Relaxed structures: CuInSiTe4

In CuInSiTe4, one Te atom in 20 was replaced by S or Se. All runs used one cell of 35 atoms, in which the atoms and the lattice relaxed.

S substituting for Te in CuInSiTe4 (I-4), 1 in 20, relaxed in HSE06:
35
Lattice="9.3822 -3.0684 -5.6357 -9.3538 3.1031 -5.6079 3.1478 9.3581 5.5854" pbc="T T T"
Te -1.497 1.401 -9.699
Si 3.126 0.041 -8.461
Te -4.566 1.61 -7.161
Te 1.664 1.681 -7.226
Te -1.636 4.598 -7.223
Cu 3.133 3.152 -5.66
In 0.033 6.245 -5.678
In 6.274 0.038 -5.629
In 0.016 0.055 -5.631
Cu -3.107 3.155 -5.629
Te 4.606 1.686 -4.087
Te -4.627 4.59 -4.053
Te 1.651 4.6 -4.077
Te -1.603 7.895 -4.101
Te 4.66 7.918 -4.127
Te -1.609 1.713 -4.045
Si 6.239 3.133 -2.829
Si 0.021 3.165 -2.791
Si 0.026 9.329 -2.827
Te 4.811 4.785 -1.555
Te -4.813 7.699 -1.627
Te 7.74 7.783 -1.618
Te 1.458 1.577 -1.46
Te 1.488 7.734 -1.53
Te -1.365 4.774 -1.443
In -3.107 9.311 -0.066
Cu 6.292 6.303 -0.037
In 3.105 3.256 0.083
Cu 0.201 6.142 0.158
S 1.788 4.976 1.448
Te -1.508 7.629 1.532
Te 4.757 7.714 1.528
Si 3.091 6.189 2.659
Te 1.656 7.813 3.952
Cu 3.119 9.296 5.534

S substituting for Te in CuInSiTe4 (I-4), 1 in 20, relaxed in PBEsol:
35
Lattice="9.1777 -3.0005 -5.5867 -9.1535 3.0292 -5.5621 3.0899 9.1708 5.5437" pbc="T T T"
Te -1.398 1.375 -9.595
Si 3.064 0.037 -8.393
Te 1.607 1.734 -7.197
Te -1.56 4.41 -7.19
Te -4.494 1.652 -7.122
In 6.137 0.034 -5.58
In 0.014 0.067 -5.596
Cu -3.035 3.086 -5.592
Cu 3.065 3.089 -5.615
In 0.029 6.116 -5.629
Te 4.492 7.723 -4.064
Te 4.424 1.626 -4.036
Te -1.658 1.652 -3.995
Te -4.434 4.513 -4.003
Te 1.698 4.533 -4.025
Te -1.66 7.695 -4.042
Si 0.024 3.095 -2.77
Si 6.108 3.063 -2.804
Si 0.021 9.122 -2.798
Te 4.682 4.764 -1.558
Te -4.685 7.47 -1.629
Te 7.607 7.542 -1.614
Te 1.457 1.459 -1.465
Te 1.496 7.492 -1.532
Te -1.341 4.749 -1.429
In -3.025 9.114 -0.062
Cu 6.154 6.176 -0.032
In 3.027 3.195 0.095
Cu 0.221 6.018 0.161
S 1.666 4.866 1.473
Te -1.382 7.489 1.544
Te 4.734 7.596 1.536
Si 3.019 6.083 2.647
Te 1.595 7.755 3.917
Cu 3.067 9.109 5.498

S substituting for Te in CuInSiTe4 (I-4), 1 in 20, relaxed in r2SCAN:
35
Lattice="9.327 -3.054 -5.6536 -9.3009 3.0833 -5.6264 3.1332 9.3164 5.6083" pbc="T T T"
Te -1.462 1.38 -9.738
Si 3.112 0.035 -8.492
Te 1.66 1.707 -7.254
Te -4.534 1.63 -7.177
Te -1.62 4.541 -7.245
In 0.019 0.061 -5.657
Cu -3.083 3.138 -5.653
Cu 3.111 3.136 -5.68
In 0.031 6.214 -5.692
In 6.235 0.034 -5.645
Te -1.631 1.706 -4.068
Te 4.547 1.682 -4.109
Te -4.562 4.559 -4.077
Te 1.673 4.573 -4.097
Te -1.629 7.855 -4.114
Te 4.608 7.877 -4.142
Si 0.023 3.145 -2.8
Si 6.203 3.117 -2.836
Si 0.026 9.278 -2.83
Te -4.794 7.638 -1.623
Te 7.693 7.712 -1.606
Te 1.448 1.532 -1.457
Te 4.784 4.789 -1.547
Te 1.484 7.664 -1.521
Te -1.344 4.774 -1.43
In -3.083 9.263 -0.065
Cu 6.251 6.271 -0.031
In 3.076 3.242 0.093
Cu 0.211 6.113 0.162
S 1.737 4.965 1.462
Te -1.461 7.587 1.534
Te 4.757 7.68 1.528
Si 3.062 6.168 2.671
Te 1.649 7.82 3.983
Cu 3.108 9.253 5.561

Se substituting for Te in CuInSiTe4 (I-4), 1 in 20, relaxed in HSE06:
35
Lattice="9.3912 -3.0934 -5.6455 -9.3749 3.1149 -5.6303 3.1451 9.3789 5.6157" pbc="T T T"
Si 3.131 0.027 -8.475
Te -4.573 1.614 -7.185
Te 1.672 1.662 -7.227
Te -1.65 4.615 -7.228
Cu 3.135 3.147 -5.662
In 0.021 6.254 -5.673
In 0.01 0.036 -5.646
In 6.273 0.023 -5.641
Cu -3.116 3.15 -5.645
Te 7.872 -1.696 -4.094
Te -1.615 1.702 -4.068
Te 4.623 1.687 -4.093
Te -4.634 4.591 -4.074
Te 1.642 4.595 -4.086
Te -1.61 7.918 -4.103
Te 4.658 7.935 -4.116
Si 6.252 3.133 -2.829
Si 0.015 3.152 -2.807
Si 0.018 9.359 -2.83
Te 4.815 4.775 -1.556
Te 11.061 4.753 -1.635
Te -4.812 7.732 -1.602
Te 7.735 7.786 -1.595
Te 1.457 1.553 -1.496
Te -1.4 4.766 -1.491
Te 1.48 7.753 -1.547
Cu 6.287 6.291 -0.024
In -3.116 9.349 -0.04
In 3.113 3.215 0.056
Cu 0.11 6.213 0.082
Se 1.668 4.905 1.51
Te -1.508 7.67 1.55
Te 4.758 7.717 1.538
Si 3.111 6.221 2.728
Cu 3.128 9.339 5.585

Se substituting for Te in CuInSiTe4 (I-4), 1 in 20, relaxed in PBEsol:
35
Lattice="9.1896 -3.0269 -5.5947 -9.1764 3.0437 -5.582 3.0854 9.191 5.5707" pbc="T T T"
Te -1.399 1.399 -9.617
Si 3.069 0.026 -8.403
Te 1.614 1.715 -7.192
Te -1.578 4.432 -7.191
Te -4.502 1.658 -7.143
In 0.008 0.043 -5.606
In 6.138 0.02 -5.588
Cu -3.045 3.083 -5.604
Cu 3.069 3.083 -5.613
In 0.018 6.125 -5.621
Te 4.487 7.744 -4.054
Te -1.665 1.64 -4.016
Te 4.441 1.626 -4.037
Te -4.446 4.519 -4.024
Te 1.688 4.527 -4.032
Te -1.664 7.722 -4.043
Si 0.015 3.084 -2.784
Si 6.121 3.067 -2.802
Si 0.014 9.157 -2.8
Te 4.687 4.758 -1.559
Te -4.684 7.498 -1.603
Te 7.602 7.547 -1.593
Te 1.455 1.436 -1.502
Te -1.383 4.745 -1.483
Te 1.485 7.511 -1.549
Cu 6.152 6.166 -0.02
In -3.039 9.154 -0.036
In 3.039 3.154 0.062
Cu 0.126 6.082 0.086
Se 1.548 4.789 1.531
Te 4.737 7.596 1.546
Te -1.386 7.533 1.559
Si 3.043 6.109 2.712
Te 1.608 7.781 3.968
Cu 3.072 9.151 5.543

Se substituting for Te in CuInSiTe4 (I-4), 1 in 20, relaxed in r2SCAN:
35
Lattice="9.3387 -3.0783 -5.6632 -9.3239 3.0961 -5.6484 3.1305 9.3351 5.637" pbc="T T T"
Si 3.116 0.024 -8.504
Te 1.668 1.688 -7.25
Te -4.543 1.635 -7.202
Te -1.638 4.558 -7.248
In 0.012 0.039 -5.668
In 6.236 0.02 -5.657
Cu -3.095 3.133 -5.667
Cu 3.116 3.129 -5.68
In 0.02 6.223 -5.689
Te 7.858 -1.695 -4.115
Te -1.638 1.695 -4.09
Te 4.565 1.682 -4.112
Te -4.573 4.561 -4.098
Te 1.664 4.568 -4.107
Te -1.634 7.879 -4.117
Te 4.605 7.896 -4.133
Si 0.015 3.134 -2.816
Si 6.218 3.118 -2.836
Si 0.019 9.308 -2.835
Te 11.002 4.768 -1.626
Te -4.792 7.665 -1.597
Te 7.689 7.716 -1.586
Te 1.447 1.51 -1.495
Te -1.382 4.77 -1.481
Te 4.79 4.782 -1.549
Te 1.474 7.682 -1.539
Cu 6.25 6.259 -0.019
In -3.094 9.301 -0.039
In 3.088 3.201 0.062
Cu 0.114 6.183 0.084
Se 1.623 4.89 1.517
Te 4.762 7.679 1.539
Te -1.464 7.628 1.55
Si 3.088 6.196 2.74
Cu 3.116 9.295 5.608
